Relaxed structures: P63/mmc Ti(10-11) on F-43m SiGe(110)

7 cells of Ti(10-11) on 5 of SiGe(110), with [2-1-1-3] along [001]; the film is strained by +0.8% and −1.1% in the plane and +0.3% along its normal. The learned potential PET-MAD placed the film on the substrate, for up to three pairs of terminations. DFT then relaxed up to 6 Å on each side of the interface, with the rest of the substrate held and the rest of the film rigid, and the same atoms of each slab alone.

The interface (Ge60H10Si60Ti84), relaxed in r2SCAN+rVV10:
214
Lattice="0 5.5305 0 -19.5533 0 0 0 0 50.4" pbc="T T F"
H -19.54 0.519 7.242
H -15.629 0.519 7.242
H -11.718 0.519 7.242
H -7.808 0.519 7.242
H -3.897 0.519 7.242
H -17.591 3.64 7.212
H -13.681 3.64 7.212
H -9.77 3.64 7.212
H -5.86 3.64 7.212
H -1.949 3.64 7.212
Si -19.546 1.399 8.449
Si -15.635 1.399 8.449
Si -11.725 1.399 8.449
Si -7.814 1.399 8.449
Si -3.903 1.399 8.449
Ge -17.59 2.748 8.464
Ge -13.68 2.748 8.464
Ge -9.769 2.748 8.464
Ge -5.858 2.748 8.464
Ge -1.948 2.748 8.464
Ge -19.546 0.002 10.384
Ge -15.635 0.002 10.384
Ge -11.725 0.002 10.384
Ge -7.814 0.002 10.384
Ge -3.903 0.002 10.384
Si -17.592 4.153 10.383
Si -13.681 4.153 10.383
Si -9.771 4.153 10.383
Si -5.86 4.153 10.383
Si -1.95 4.153 10.383
Si -19.551 1.384 12.337
Si -15.64 1.384 12.337
Si -11.729 1.384 12.337
Si -7.819 1.384 12.337
Si -3.908 1.384 12.337
Ge -17.594 2.767 12.339
Ge -13.683 2.767 12.339
Ge -9.773 2.767 12.339
Ge -5.862 2.767 12.339
Ge -1.952 2.767 12.339
Ge -15.643 0 14.293
Ge -11.732 0 14.293
Ge -7.821 0 14.293
Ge -3.911 0 14.293
Ge 0 0 14.293
Si -17.598 4.148 14.293
Si -13.687 4.148 14.293
Si -9.777 4.148 14.293
Si -5.866 4.148 14.293
Si -1.955 4.148 14.293
Si -15.643 1.383 16.248
Si -11.732 1.383 16.248
Si -7.821 1.383 16.248
Si -3.911 1.383 16.248
Si 0 1.383 16.248
Ge -17.598 2.765 16.248
Ge -13.687 2.765 16.248
Ge -9.777 2.765 16.248
Ge -5.866 2.765 16.248
Ge -1.955 2.765 16.248
Ge -15.643 0 18.203
Ge -11.732 0 18.203
Ge -7.821 0 18.203
Ge -3.911 0 18.203
Ge 0 0 18.203
Si -17.598 4.148 18.203
Si -13.687 4.148 18.203
Si -9.777 4.148 18.203
Si -5.866 4.148 18.203
Si -1.955 4.148 18.203
Si -15.643 1.383 20.159
Si -11.732 1.383 20.159
Si -7.821 1.383 20.159
Si -3.911 1.383 20.159
Si 0 1.383 20.159
Ge -17.598 2.765 20.159
Ge -13.687 2.765 20.159
Ge -9.777 2.765 20.159
Ge -5.866 2.765 20.159
Ge -1.955 2.765 20.159
Ge -15.643 0 22.114
Ge -11.732 0 22.114
Ge -7.821 0 22.114
Ge -3.911 0 22.114
Ge 0 0 22.114
Si -17.598 4.148 22.114
Si -13.687 4.148 22.114
Si -9.777 4.148 22.114
Si -5.866 4.148 22.114
Si -1.955 4.148 22.114
Si -15.643 1.383 24.069
Si -11.732 1.383 24.069
Si -7.821 1.383 24.069
Si -3.911 1.383 24.069
Si 0 1.383 24.069
Ge -17.598 2.765 24.069
Ge -13.687 2.765 24.069
Ge -9.777 2.765 24.069
Ge -5.866 2.765 24.069
Ge -1.955 2.765 24.069
Ge -15.629 0.035 26.036
Si -13.698 4.124 26.038
Si -17.557 4.167 26.025
Si -1.964 4.183 25.993
Ge -19.527 5.514 25.991
Ge -11.734 5.466 25.99
Ge -7.838 5.525 26.021
Ge -3.928 5.525 26.008
Si -9.77 4.115 26.061
Si -5.884 4.128 26.062
Si -19.522 1.496 27.824
Si -11.713 1.264 27.948
Si -3.876 1.378 27.95
Ge -1.937 2.818 27.933
Si -7.856 1.296 28.037
Si -15.638 1.411 28.012
Ge -13.627 2.717 27.988
Ge -9.839 2.738 28.049
Ge -5.876 2.711 28.027
Ge -17.576 2.867 28.036
Ge -3.823 0.072 29.919
Ge -0.037 0.514 29.921
Ge -7.782 5.324 29.898
Ge -15.631 5.454 29.873
Si -13.721 3.926 30.045
Si -1.758 3.95 30.024
Ge -11.581 0.24 30.099
Si -5.637 3.854 30.124
Si -17.758 4.13 30.112
Si -10.513 3.46 30.278
Ti -8.14 2.512 30.781
Ti -14.098 1.245 31.773
Ti -3.426 4.181 31.934
Ti -6.332 0.177 31.973
Ti -17.108 0.302 32.004
Ti -0.296 4.873 32.017
Ti -9.297 4.964 32.046
Ti -10.998 1.814 32.121
Ti -1.038 2.183 32.121
Ti -15.13 3.882 32.208
Ti -12.266 4.329 32.151
Ti -3.743 1.409 32.271
Ti -6.044 2.937 32.444
Ti -17.837 2.951 32.431
Ti -8.321 1.446 33.877
Ti -15.901 1.714 34.044
Ti -2.029 0.171 34.129
Ti -13.198 2.55 34.057
Ti -18.774 0.935 34.172
Ti -10.433 3.413 34.184
Ti -7.584 4.272 34.209
Ti -4.813 4.856 34.163
Ti -13.857 5.299 34.316
Ti -11.036 0.566 34.45
Ti -2.729 2.931 34.411
Ti -19.536 3.716 34.526
Ti -16.723 4.465 34.489
Ti -5.55 2.01 34.626
Ti -17.677 2.532 36.328
Ti -14.87 3.366 36.335
Ti -12.093 4.17 36.333
Ti -9.276 4.977 36.349
Ti -6.584 0.189 36.391
Ti -3.716 0.974 36.373
Ti -0.933 1.748 36.366
Ti -15.626 0.577 36.689
Ti -12.832 1.367 36.689
Ti -10.039 2.158 36.689
Ti -7.246 2.948 36.689
Ti -4.452 3.738 36.689
Ti -1.659 4.528 36.689
Ti -18.419 5.318 36.689
Ti -11.019 0.187 38.57
Ti -8.226 0.977 38.57
Ti -5.433 1.767 38.57
Ti -2.639 2.557 38.57
Ti -19.399 3.347 38.57
Ti -16.606 4.137 38.57
Ti -13.812 4.927 38.57
Ti -0.583 0.579 38.913
Ti -17.343 1.369 38.913
Ti -14.549 2.16 38.913
Ti -11.756 2.95 38.913
Ti -8.963 3.74 38.913
Ti -6.169 4.53 38.913
Ti -3.376 5.32 38.913
Ti -15.533 0.19 40.78
Ti -12.74 0.981 40.78
Ti -9.947 1.77 40.78
Ti -7.153 2.561 40.78
Ti -4.36 3.351 40.78
Ti -1.567 4.141 40.78
Ti -18.327 4.931 40.78
Ti -5.091 0.608 41.186
Ti -2.298 1.398 41.186
Ti -19.058 2.188 41.186
Ti -16.265 2.978 41.186
Ti -13.471 3.768 41.186
Ti -10.678 4.558 41.186
Ti -7.885 5.348 41.186
Ti -0.481 0.138 42.856
Ti -17.241 0.928 42.856
Ti -14.447 1.718 42.856
Ti -11.654 2.508 42.856
Ti -8.861 3.298 42.856
Ti -6.068 4.088 42.856
Ti -3.274 4.878 42.856
Ti -9.593 0.528 43.215
Ti -6.8 1.319 43.215
Ti -4.006 2.108 43.215
Ti -1.213 2.899 43.215
Ti -17.973 3.689 43.215
Ti -15.18 4.479 43.215
Ti -12.386 5.269 43.215

The strained slab of P63/mmc Ti(10-11) alone (Ti84), relaxed in r2SCAN+rVV10:
84
Lattice="0 5.5305 0 -19.5533 0 0 0 0 25.6" pbc="T T F"
Ti -16.952 0.231 7.15
Ti -14.159 1.021 7.15
Ti -11.366 1.811 7.15
Ti -8.572 2.601 7.15
Ti -5.779 3.391 7.15
Ti -2.986 4.181 7.15
Ti -0.192 4.971 7.15
Ti -6.521 0.678 7.519
Ti -3.728 1.469 7.519
Ti -0.934 2.259 7.519
Ti -17.694 3.049 7.519
Ti -14.901 3.839 7.519
Ti -12.108 4.629 7.519
Ti -9.314 5.419 7.519
Ti -1.907 0.189 9.264
Ti -18.666 0.979 9.264
Ti -15.873 1.769 9.264
Ti -13.08 2.559 9.264
Ti -10.287 3.349 9.264
Ti -7.493 4.139 9.264
Ti -4.7 4.929 9.264
Ti -11.016 0.598 9.623
Ti -8.223 1.388 9.623
Ti -5.429 2.178 9.623
Ti -2.636 2.968 9.623
Ti -19.396 3.758 9.623
Ti -16.602 4.548 9.623
Ti -13.809 5.338 9.623
Ti -6.418 0.24 11.518
Ti -3.625 1.03 11.518
Ti -0.832 1.82 11.518
Ti -17.592 2.611 11.518
Ti -14.798 3.401 11.518
Ti -12.005 4.191 11.518
Ti -9.212 4.981 11.518
Ti -15.533 0.633 11.859
Ti -12.74 1.424 11.859
Ti -9.947 2.214 11.859
Ti -7.153 3.004 11.859
Ti -4.36 3.794 11.859
Ti -1.567 4.584 11.859
Ti -18.327 5.374 11.859
Ti -10.927 0.243 13.74
Ti -8.133 1.033 13.74
Ti -5.34 1.823 13.74
Ti -2.547 2.613 13.74
Ti -19.307 3.403 13.74
Ti -16.513 4.193 13.74
Ti -13.72 4.983 13.74
Ti -0.49 0.636 14.082
Ti -17.25 1.426 14.082
Ti -14.457 2.216 14.082
Ti -11.663 3.006 14.082
Ti -8.87 3.796 14.082
Ti -6.077 4.586 14.082
Ti -3.283 5.376 14.082
Ti -15.441 0.247 15.95
Ti -12.647 1.037 15.95
Ti -9.854 1.827 15.95
Ti -7.061 2.617 15.95
Ti -4.268 3.407 15.95
Ti -1.474 4.197 15.95
Ti -18.234 4.987 15.95
Ti -4.999 0.664 16.356
Ti -2.206 1.454 16.356
Ti -18.965 2.244 16.356
Ti -16.172 3.034 16.356
Ti -13.379 3.824 16.356
Ti -10.586 4.614 16.356
Ti -7.792 5.404 16.356
Ti -0.388 0.194 18.026
Ti -17.148 0.984 18.026
Ti -14.355 1.774 18.026
Ti -11.562 2.564 18.026
Ti -8.768 3.355 18.026
Ti -5.975 4.145 18.026
Ti -3.182 4.935 18.026
Ti -9.501 0.585 18.385
Ti -6.707 1.375 18.385
Ti -3.914 2.165 18.385
Ti -1.121 2.955 18.385
Ti -17.881 3.745 18.385
Ti -15.087 4.535 18.385
Ti -12.294 5.325 18.385
